Crystal record: Ag2TiBr6 (R-3)

This crystal was derived from Ag2MoBr6 (R-3; itself a constructed crystal) by replacing Mo by Ti.

We optimised the atoms and lattice with plane-wave r2SCAN+rVV10 in VASP, keeping the symmetry. We then ran the hybrid HSE06 (VASP) and the hybrid HSE12 (VASP) on the result. For comparison we relaxed it with rev-vdW-DF2 (VASP).

Computing times, on virtual CPUs of a shared Intel Xeon server
Method | k-points | One run
r2SCAN+rVV10 (VASP) | 5×5×5 | not given
rev-vdW-DF2 (VASP) | 5×5×5 | not given
r2SCAN (VASP) | 5×5×5 | not given
SCAN+rVV10 (VASP) | 5×5×5 | not given
HSE12 (VASP) | 3×3×3 | not given
HSE06 (VASP) | 6×6×6 | not given
PBEsol+DMFT (w2dynamics) | 6×6×6 | 7.8 min on 8 CPUs
One run is the wall time to compute the 9-atom cell from scratch, at fixed geometry with those k-points, plus any analysis of its bands, orbitals and charges, which differs between methods. HSE06 (VASP) takes its exact exchange from every second k-point along each axis. DMFT's k-points and times are for primitive cells, which can have fewer atoms, and one run covers its bands and all the iterations of its loop.

The formation energy's elemental references include the Br2 molecule. HSE12 is a refit of the screened hybrid HSE06, with more exact exchange.

Trigonal, R-3 (No. 148, hexagonal axes), with a = 6.828 Å, c = 17.840 Å
Br 18f (0.0334, 0.3146, 0.0832)
Ti 3a (0, 0, 0)
Ag 6c (0, 0, 0.3027)

Ti has 6 Br at 2.53 Å; Ag has 6 Br at 2.74 to 3.03 Å.

Property | r2SCAN+rVV10 | HSE06 | rev-vdW-DF2 | HSE12
Band gap (eV) | 1.10 | 2.02 | 0.82 | 2.42
Formation energy (eV/atom) | −1.118 | n/a | −1.004 | n/a
Volume per atom (Å³) | 26.68 | n/a | 26.79 | n/a

In r2SCAN+rVV10 the gap is indirect; the valence edge is mainly Br p and Ag d; the conduction edge is mainly Ti d. Dynamical mean-field theory (PBEsol+DMFT in w2dynamics; U = 4.6 eV and J = 0.57 eV on Ti d; a static U of 3 eV on Br p) describes the paramagnet at 600 K. Such results depend on U and J, and a gap is typically 0.6 eV off. The paramagnet is an insulator, whose states are 2% Ti d just below the gap and 84% just above. It has a gap of about 0.9 eV and no large unscreened d moment.